Relaxed surfaces of MoGe10Te8NaSe4 (P3m1)

Miller indices refer to the conventional cell with roughly a = 8.2 Å, c = 10.5 Å. A slab's termination, or an adsorbate's site, needn't be the most stable one. Unless it was free, the lattice is the bulk crystal's, which may come from another functional.

A (0001) slab (10 Ge, 1 Mo, 1 Na, 4 Se and 8 Te atoms, net moment 3 μB), relaxed in r2SCAN+rVV10 with the first 8 atoms held:
24
Lattice="8.1767 0 0 -4.0883 7.0812 0 0 0 25.0693" pbc="T T F"
Te 4.088 2.36 12.539
Te 0 2.274 12.634
Te -2.119 5.944 12.634
Te 2.119 5.944 12.634
Ge -2.038 3.544 14.029
Ge 2.038 3.544 14.029
Ge 0 7.074 14.029
Mo 0 0 14.354
Na 4.088 2.36 7.528
Se 0 0 9.102
Se 4.088 0.003 9.129
Se 2.047 3.539 9.129
Se 6.13 3.539 9.129
Ge 0 4.721 10.325
Ge 1.997 1.153 10.362
Ge 6.18 1.153 10.362
Ge 4.088 4.775 10.362
Te 1.962 1.133 16.1
Te 6.214 1.133 16.1
Te 4.088 4.815 16.1
Te 0 4.721 16.246
Ge 0 2.292 17.638
Ge -2.104 5.935 17.638
Ge 2.104 5.935 17.638

A (11-20) slab (30 Ge, 3 Mo, 3 Na, 12 Se and 24 Te atoms, net moment 9 μB), relaxed in r2SCAN+rVV10 with the first 36 atoms held:
72
Lattice="10.5574 0 0 0 14.1624 0 0 0 27.2352" pbc="T T F"
Te 9.167 1.137 11.498
Te 2.034 13.038 11.477
Ge 3.635 1.171 11.558
Ge 0.005 3.537 11.58
Se 5.702 3.537 11.579
Ge 6.978 5.913 11.594
Te 9.167 8.218 11.649
Ge 3.635 8.252 11.589
Ge 0.005 10.618 11.567
Se 5.702 10.618 11.567
Ge 6.978 12.994 11.553
Te 2.034 5.957 11.67
Ge 0.005 0.007 13.618
Se 5.702 0.007 13.618
Te 2.169 2.36 13.618
Ge 6.971 2.36 13.618
Ge 3.635 4.739 13.618
Te 9.167 4.808 13.618
Mo 0.33 7.081 13.618
Se 5.697 7.081 13.618
Te 2.034 9.33 13.618
Ge 6.978 9.418 13.618
Na 3.943 11.802 13.618
Te 9.072 11.802 13.618
Ge 6.978 5.913 15.641
Te 2.034 5.957 15.565
Te 9.167 8.218 15.587
Ge 3.635 8.252 15.646
Te 9.167 1.137 15.737
Ge 3.635 1.171 15.678
Ge 0.005 3.537 15.656
Se 5.702 3.537 15.656
Ge 0.005 10.618 15.668
Se 5.702 10.618 15.668
Ge 6.978 12.994 15.682
Te 2.034 13.038 15.758
Te 9.091 8.304 7.479
Te 2.073 13.093 7.6
Se 5.702 3.604 7.695
Ge 7.085 5.61 7.843
Ge 0.207 10.415 7.779
Ge 3.9 0.983 7.856
Te 9.177 4.636 9.371
Na 3.835 4.825 9.42
Ge 10.475 7.052 9.442
Te 2.236 9.37 9.373
Se 5.633 0.117 9.51
Te 2.071 2.244 9.489
Ge 6.896 2.403 9.549
Ge 3.582 11.762 9.531
Te 9.254 11.926 9.488
Se 5.804 7.051 9.597
Ge 7.331 9.139 9.609
Mo 0.466 14.126 9.604
Se 5.804 7.051 17.638
Ge 7.331 9.139 17.627
Mo 0.466 14.126 17.631
Se 5.633 0.117 17.725
Te 2.071 2.244 17.746
Ge 6.896 2.403 17.686
Ge 3.582 11.762 17.704
Te 9.254 11.926 17.747
Na 3.835 4.825 17.815
Ge 10.475 7.052 17.793
Te 9.177 4.636 17.864
Te 2.236 9.37 17.862
Ge 3.9 0.983 19.379
Ge 7.085 5.61 19.393
Se 5.702 3.604 19.541
Ge 0.207 10.415 19.456
Te 2.073 13.093 19.636
Te 9.091 8.304 19.756

A (0001) slab (20 Ge, 2 Mo, 2 Na, 8 Se and 16 Te atoms, net moment 6 μB), relaxed in r2SCAN+rVV10 with the first 16 atoms held:
48
Lattice="8.1767 0 0 0 14.1624 0 0 0 25.3774" pbc="T T F"
Te 4.088 2.36 12.539
Te 0 9.442 12.539
Te 0 2.274 12.634
Te 2.119 5.944 12.634
Te 6.057 5.944 12.634
Te 4.088 9.355 12.634
Te 1.969 13.026 12.634
Te 6.208 13.026 12.634
Ge 2.038 3.544 14.029
Ge 6.139 3.544 14.029
Ge 0 7.074 14.029
Ge 2.05 10.625 14.029
Ge 6.126 10.625 14.029
Ge 4.088 14.155 14.029
Mo 0 0 14.354
Mo 4.088 7.081 14.354
Na 0 9.447 7.433
Se 0 -0.001 9.076
Se 4.088 0.012 9.051
Se 2.037 3.495 9.072
Se 6.139 3.495 9.072
Se 0 7.106 9.123
Se 4.088 7.085 9.099
Se 2.023 10.648 9.113
Se 6.153 10.648 9.113
Ge 2.04 1.176 10.273
Ge 6.137 1.176 10.273
Ge 0 4.598 10.287
Ge 4.088 4.689 10.275
Ge 2.073 8.241 10.326
Ge 6.103 8.241 10.326
Ge 0 11.873 10.317
Ge 4.088 11.911 10.269
Te 2.122 8.221 16.123
Te 6.054 8.221 16.123
Te 0 11.882 16.107
Te 1.938 1.109 16.163
Te 6.238 1.109 16.163
Te 4.088 4.847 16.168
Te 0 4.733 16.272
Te 4.088 11.78 16.29
Ge 0 2.332 17.699
Ge 2.071 5.977 17.687
Ge 6.105 5.977 17.687
Ge 4.088 9.347 17.681
Ge 1.97 12.952 17.687
Ge 6.206 12.952 17.687
Na 4.088 2.366 17.919

A (10-12) slab (30 Ge, 3 Mo, 3 Na, 12 Se and 24 Te atoms, net moment 9 μB), relaxed in r2SCAN+rVV10 with the first 28 atoms held:
72
Lattice="8.1767 0 0 0 17.6644 0 0 0 27.3335" pbc="T T F"
Ge 2.028 7.543 11.459
Ge 6.148 7.543 11.459
Te 2.119 16.555 11.642
Te 6.057 16.555 11.642
Ge 0 0.629 12.085
Mo 4.088 0.83 12.342
Se 0 9.714 12.412
Se 4.088 9.712 12.421
Ge 2.024 11.417 12.741
Ge 6.153 11.417 12.741
Te 2.14 2.75 13.036
Te 6.036 2.75 13.036
Ge 4.088 4.683 13.592
Te 4.088 13.624 13.708
Na 0 4.881 13.828
Te 0 13.612 13.836
Ge 2.038 15.464 14.195
Ge 6.139 15.464 14.195
Se 2.05 6.882 14.531
Se 6.126 6.882 14.531
Ge 0 8.607 14.836
Ge 4.088 8.584 14.845
Te 4.088 0.045 15.052
Te 0 0.036 15.227
Ge 2.06 1.866 15.691
Ge 6.117 1.866 15.691
Te 1.969 10.877 15.874
Te 6.208 10.877 15.874
Te 1.945 4.637 7.458
Te 6.232 4.637 7.458
Ge 4.088 6.163 8.092
Mo 0 6.485 8.282
Se 4.088 15.145 8.383
Se 0 15.159 8.364
Te 1.908 8.488 8.84
Te 6.269 8.488 8.84
Ge 2.076 16.702 8.792
Ge 6.101 16.702 8.792
Na 4.088 10.626 9.407
Te 0 1.588 9.467
Te 4.088 1.594 9.605
Ge 0 10.215 9.786
Ge 2.036 3.392 9.949
Ge 6.141 3.392 9.949
Se 2.068 12.515 10.355
Se 6.108 12.515 10.355
Ge 0 14.163 10.669
Te 0 5.731 10.846
Ge 4.088 14.15 10.759
Te 4.088 5.739 10.88
Se 4.088 4.112 16.386
Ge 4.088 12.575 16.441
Se 0 4.027 16.5
Mo 0 12.818 16.593
Ge 2.076 5.833 16.865
Ge 6.101 5.833 16.865
Te 1.955 14.779 17.229
Te 6.221 14.779 17.229
Ge 0 16.699 17.777
Te 0 7.88 17.931
Te 4.088 7.862 17.989
Na 4.088 17.052 18.171
Ge 2.052 9.668 18.337
Ge 6.125 9.668 18.337
Se 2.119 1.557 18.575
Se 6.058 1.557 18.575
Ge 4.088 3.183 18.842
Ge 0 3.089 18.884
Te 0 12.03 19.319
Te 4.088 12.051 19.459
Ge 2.045 13.817 19.832
Ge 6.131 13.817 19.832

A (10-11) slab (20 Ge, 2 Mo, 2 Na, 8 Se and 16 Te atoms, net moment 6 μB), relaxed in r2SCAN+rVV10 with the first 24 atoms held:
48
Lattice="8.1767 0 0 4.0883 12.7122 0 0 0 23.901" pbc="T T F"
Ge 4.088 0.549 10.321
Ge 8.177 0.53 10.337
Ge 8.177 4.823 10.383
Te 2.119 3.036 10.544
Te 6.057 3.036 10.544
Ge 4.088 9.147 10.454
Mo 4.088 5.097 10.558
Te 6.036 7.139 10.573
Te 10.317 7.139 10.573
Na 8.177 9.413 10.61
Se 6.126 11.533 10.607
Se 10.227 11.533 10.607
Ge 2.038 2.857 13.314
Ge 6.139 2.857 13.314
Ge 6.112 11.269 13.291
Ge 10.241 11.269 13.291
Te 4.088 5.26 13.375
Ge 6.117 7.19 13.371
Ge 10.237 7.19 13.371
Te 4.088 0.96 13.467
Te 8.177 5.31 13.543
Se 4.088 9.554 13.547
Te 8.177 0.991 13.592
Se 8.177 9.555 13.556
Te 8.177 9.396 7.532
Te 8.177 5.058 7.552
Se 4.088 0.893 7.729
Te 4.088 5.044 7.726
Te 4.088 9.421 7.674
Se 8.177 0.886 7.845
Ge 2.076 2.54 7.801
Ge 6.101 2.54 7.801
Ge 6.162 6.917 7.802
Ge 10.192 6.917 7.802
Ge 6.179 11.207 7.942
Ge 10.174 11.207 7.942
Se 6.092 7.497 16.009
Se 10.262 7.497 16.009
Ge 8.177 9.143 16.102
Ge 4.088 9.192 16.058
Ge 4.088 0.665 16.194
Mo 8.177 1.001 16.245
Te 1.926 3.013 16.337
Te 6.251 3.013 16.337
Ge 8.177 4.945 16.272
Te 6.043 11.699 16.286
Te 10.31 11.699 16.286
Na 4.088 5.325 16.593
